Relaxed structures from a DFT study of the reaction Si2H6(g) + Cl* → SiH3* + SiH3Cl(g) (exchange with a surface group; the two bonds swap partners) at a surface Si atom on Cl-covered Si(110)

They can include metastable forms and reference structures, such as a clean host or a free molecule. Learned potentials proposed many of the starting structures, and made any amorphous part.

A slab (Cl11H15Si61), relaxed in r2SCAN+rVV10 with the first 24 atoms held:
87
Lattice="11.5311 0 0 0 10.8716 0 0 0 25" pbc="T T F"
H 0 0.499 6
H 3.844 0.499 6
H 7.687 0.499 6
H 1.922 3.578 6
H 5.766 3.578 6
H 9.609 3.578 6
H 0 5.934 6
H 3.844 5.934 6
H 7.687 5.934 6
H 1.922 9.014 6
H 5.766 9.014 6
H 9.609 9.014 6
Si 0 1.359 7.217
Si 3.844 1.359 7.217
Si 7.687 1.359 7.217
Si 1.922 2.718 7.217
Si 5.766 2.718 7.217
Si 9.609 2.718 7.217
Si 0 6.795 7.217
Si 3.844 6.795 7.217
Si 7.687 6.795 7.217
Si 1.922 8.154 7.217
Si 5.766 8.154 7.217
Si 9.609 8.154 7.217
Si 1.921 4.075 9.141
Si 5.763 4.071 9.15
Si 9.612 4.075 9.144
Si 0 5.437 9.122
Si 3.844 5.429 9.113
Si 7.685 5.427 9.111
Si 1.925 9.507 9.147
Si 5.764 9.509 9.142
Si 9.608 9.508 9.144
Si 0.001 10.863 9.114
Si 3.844 10.869 9.121
Si 7.687 10.864 9.109
Si 0.003 1.357 11.013
Si 3.846 1.361 11.028
Si 7.683 1.365 11
Si 0 6.807 11.027
Si 3.846 6.791 11.016
Si 7.682 6.796 11.006
Si 1.923 2.708 11.066
Si 5.766 2.716 11.09
Si 9.611 2.708 11.073
Si 5.761 8.149 11.074
Si 1.931 8.151 11.086
Si 9.601 8.151 11.082
Si 3.847 0.005 12.934
Si 7.667 0.002 12.885
Si 0.001 5.41 12.898
Si 3.853 5.388 12.884
Si 7.683 5.405 12.876
Si 0.002 10.833 12.885
Si 1.919 4.077 12.993
Si 5.773 4.058 13.046
Si 9.61 4.082 13.003
Si 1.937 9.518 13.025
Si 5.757 9.528 13.001
Si 9.592 9.541 13.003
Si 11.526 1.339 14.736
Si 7.638 1.389 14.738
Si 3.861 6.765 14.738
Si 7.703 6.814 14.706
Si 3.894 1.408 14.792
Si 11.528 6.792 14.756
Si 1.915 2.633 14.858
Si 9.595 2.628 14.864
Si 1.938 8.058 14.891
Si 5.768 8.08 14.867
Si 9.619 8.104 14.871
Si 5.776 2.765 15.042
Cl 7.755 0.135 16.359
Cl 7.716 5.679 16.411
Cl 0.008 0.232 16.459
Cl 3.838 0.282 16.514
Cl 3.903 5.616 16.451
Cl 11.47 5.724 16.5
Cl 1.78 3.207 16.832
Cl 9.564 3.142 16.867
Cl 1.96 8.589 16.882
Cl 5.746 8.592 16.864
Cl 9.627 8.574 16.88
Si 5.678 3.075 17.424
H 4.26 3.032 17.822
H 6.363 1.876 17.952
H 6.309 4.284 17.976

A slab (Cl12H18Si62), relaxed in r2SCAN+rVV10 with the first 24 atoms held:
92
Lattice="11.5311 0 0 0 10.8716 0 0 0 27.5" pbc="T T F"
H 0 0.499 6
H 3.844 0.499 6
H 7.687 0.499 6
H 1.922 3.578 6
H 5.766 3.578 6
H 9.609 3.578 6
H 0 5.934 6
H 3.844 5.934 6
H 7.687 5.934 6
H 1.922 9.014 6
H 5.766 9.014 6
H 9.609 9.014 6
Si 0 1.359 7.217
Si 3.844 1.359 7.217
Si 7.687 1.359 7.217
Si 1.922 2.718 7.217
Si 5.766 2.718 7.217
Si 9.609 2.718 7.217
Si 0 6.795 7.217
Si 3.844 6.795 7.217
Si 7.687 6.795 7.217
Si 1.922 8.154 7.217
Si 5.766 8.154 7.217
Si 9.609 8.154 7.217
Si 1.921 4.075 9.139
Si 5.765 4.075 9.139
Si 9.609 4.074 9.139
Si -0.001 5.431 9.119
Si 3.843 5.432 9.121
Si 7.687 5.432 9.12
Si 1.921 9.51 9.139
Si 5.765 9.51 9.14
Si 9.609 9.511 9.139
Si 0 10.868 9.121
Si 3.843 10.866 9.117
Si 7.687 10.867 9.12
Si -0.001 1.362 11.027
Si 3.843 1.363 11.018
Si 7.687 1.362 11.024
Si -0.001 6.798 11.024
Si 3.843 6.798 11.026
Si 7.687 6.798 11.024
Si 1.921 2.712 11.067
Si 5.765 2.712 11.066
Si 9.608 2.712 11.066
Si 1.921 8.147 11.066
Si 5.765 8.148 11.068
Si 9.609 8.148 11.066
Si 3.843 5.417 12.914
Si 7.687 5.415 12.91
Si 11.53 5.413 12.908
Si 3.843 10.849 12.898
Si 11.53 10.85 12.914
Si 7.687 10.85 12.91
Si 1.922 4.087 12.989
Si 5.765 4.088 12.987
Si 9.608 4.086 12.988
Si 1.921 9.522 12.987
Si 5.765 9.522 12.991
Si 9.608 9.52 12.99
Si 3.844 1.37 14.748
Si 0 1.367 14.773
Si 7.688 1.368 14.767
Si 0 6.8 14.766
Si 3.843 6.805 14.773
Si 7.684 6.803 14.768
Si 1.923 2.66 14.86
Si 5.766 2.661 14.857
Si 9.61 2.661 14.859
Si 1.919 8.096 14.857
Si 5.765 8.099 14.866
Si 9.608 8.093 14.86
Cl 3.848 0.334 16.512
Cl 7.688 0.359 16.544
Cl 0.007 5.789 16.543
Cl 7.681 5.79 16.544
Cl 11.53 0.368 16.557
Cl 3.84 5.802 16.555
Cl 1.938 3.253 16.828
Cl 5.754 3.257 16.825
Cl 9.607 3.265 16.823
Cl 1.909 8.702 16.821
Cl 5.772 8.697 16.834
Cl 9.608 8.7 16.823
H 5.829 0.685 18.99
H 2.019 0.915 19.095
H 2.935 9.622 19.641
Si 2.866 0.174 20.063
Si 5.023 1.074 20.175
H 4.965 2.557 20.248
H 2.222 0.236 21.4
H 5.708 0.569 21.394

A slab (Cl11H15Si61), relaxed in r2SCAN+rVV10 with the first 24 atoms held:
87
Lattice="11.5311 0 0 0 10.8716 0 0 0 27.5" pbc="T T F"
H 0 0.499 6
H 3.844 0.499 6
H 7.687 0.499 6
H 1.922 3.578 6
H 5.766 3.578 6
H 9.609 3.578 6
H 0 5.934 6
H 3.844 5.934 6
H 7.687 5.934 6
H 1.922 9.014 6
H 5.766 9.014 6
H 9.609 9.014 6
Si 0 1.359 7.217
Si 3.844 1.359 7.217
Si 7.687 1.359 7.217
Si 1.922 2.718 7.217
Si 5.766 2.718 7.217
Si 9.609 2.718 7.217
Si 0 6.795 7.217
Si 3.844 6.795 7.217
Si 7.687 6.795 7.217
Si 1.922 8.154 7.217
Si 5.766 8.154 7.217
Si 9.609 8.154 7.217
Si 1.921 4.075 9.141
Si 5.763 4.071 9.15
Si 9.612 4.075 9.144
Si 0 5.437 9.122
Si 3.844 5.429 9.113
Si 7.686 5.427 9.111
Si 1.925 9.507 9.147
Si 5.764 9.509 9.142
Si 9.609 9.508 9.144
Si 0.001 10.863 9.114
Si 3.844 10.869 9.121
Si 7.687 10.864 9.109
Si 0.003 1.357 11.013
Si 3.846 1.361 11.028
Si 7.683 1.365 11
Si 0 6.807 11.027
Si 3.847 6.791 11.016
Si 7.682 6.796 11.006
Si 1.923 2.708 11.066
Si 5.766 2.716 11.09
Si 9.611 2.708 11.073
Si 5.762 8.149 11.074
Si 1.931 8.151 11.086
Si 9.601 8.151 11.082
Si 3.848 0.005 12.934
Si 7.667 0.002 12.885
Si 0.001 5.41 12.898
Si 3.854 5.388 12.884
Si 7.683 5.405 12.876
Si 0.002 10.833 12.885
Si 1.919 4.077 12.994
Si 5.773 4.058 13.046
Si 9.61 4.082 13.003
Si 1.937 9.518 13.025
Si 5.757 9.528 13.001
Si 9.593 9.541 13.003
Si 11.526 1.339 14.736
Si 7.638 1.389 14.739
Si 3.862 6.765 14.738
Si 7.703 6.814 14.706
Si 3.894 1.408 14.792
Si 11.528 6.793 14.756
Si 1.915 2.633 14.858
Si 9.595 2.628 14.864
Si 1.938 8.058 14.891
Si 5.768 8.08 14.867
Si 9.619 8.104 14.871
Si 5.776 2.765 15.042
Cl 7.756 0.135 16.359
Cl 7.716 5.679 16.411
Cl 0.008 0.232 16.459
Cl 3.838 0.282 16.514
Cl 3.903 5.616 16.451
Cl 11.47 5.724 16.5
Cl 1.78 3.207 16.832
Cl 9.565 3.142 16.867
Cl 1.96 8.589 16.882
Cl 5.746 8.592 16.864
Cl 9.627 8.574 16.88
Si 5.678 3.075 17.424
H 4.26 3.032 17.822
H 6.364 1.876 17.952
H 6.309 4.284 17.976
